Ba3SrPt2I2 (Pm)

Ba3SrPt2I2 was built from Sr2PtI (P21/m; itself a constructed crystal) by replacing 75% of the Sr by Ba in an ordered pattern.

Our DFT code relaxed the cell in PBEsol, with our DFT code's soft PAW datasets, plane waves to 420 eV, Gaussian smearing of 0.1 eV. A copy was also relaxed with the hybrid HSE06 (our DFT code), the machine-learned potential PET-MAD-S 1.6 and r2SCAN (our DFT code).

Computing times, on virtual CPUs of a shared AMD EPYC server
Method | k-points | One run
PBEsol (our DFT code) | 6×8×4 | 2.1 min on 1 CPU
OFR2 (VASP) | 6×8×4 | not given
r2SCAN (our DFT code) | 6×8×4 | 2 min on 1 CPU
HSE06 (our DFT code) | 5×7×3 | 83 s on 6 CPUs
PET-MAD-S 1.6 | n/a | under 1 s on 1 CPU
One run is the wall time to compute the 8-atom cell from scratch, at fixed geometry with those k-points, plus any analysis of its bands, orbitals and charges, which differs between methods.

The formation energy's elemental references include the I2 molecule. HSE06 tends to make a metal's bands too wide and its moments too large, so a GGA is often nearer to measurement. The density of states is a broadened average over interpolated bands, and can be 20% or more from the value at the Fermi level itself.

The crystal is monoclinic (Pm). Its primitive cell in extended XYZ format, in Å:
8
Lattice="6.3931 0 -0.0018 0 4.6336 0 -1.5979 0 9.2425" pbc="T T T"
Ba 0.956 3.475 1.24
Ba 0.812 3.475 6.789
Ba 4 1.158 2.439
Sr 3.821 1.158 8.01
I 3.998 3.475 5.302
I 0.806 1.158 4.002
Pt 4.161 3.475 0.356
Pt 0.626 1.158 8.824

At 0 K, PBEsol finds no imaginary vibration at the zone centre. Its PBEsol energy of mixing from Sr2PtI and Ba2PtI in the P21/m structure is −4 meV/atom.

Property | PBEsol | HSE06 | PET-MAD-S 1.6 | r2SCAN
Formation energy (eV/atom) | −1.181 | −1.256 | −1.383 | −1.335
Volume per atom (Å³) | 34.22 | 36.62 | 35.72 | 36.32
Bulk modulus (GPa) | 31 | n/a | 29 | 27
Density of states within 0.4 eV of E_F (states/eV per atom) | 0.47 | 0.40 | n/a | 0.46
Shear modulus (GPa) | 14 | n/a | 12 | 12
Debye temperature from elasticity (K) | 144 | n/a | 138 | 135

It has no band gap in PBEsol. It has none in HSE06 either.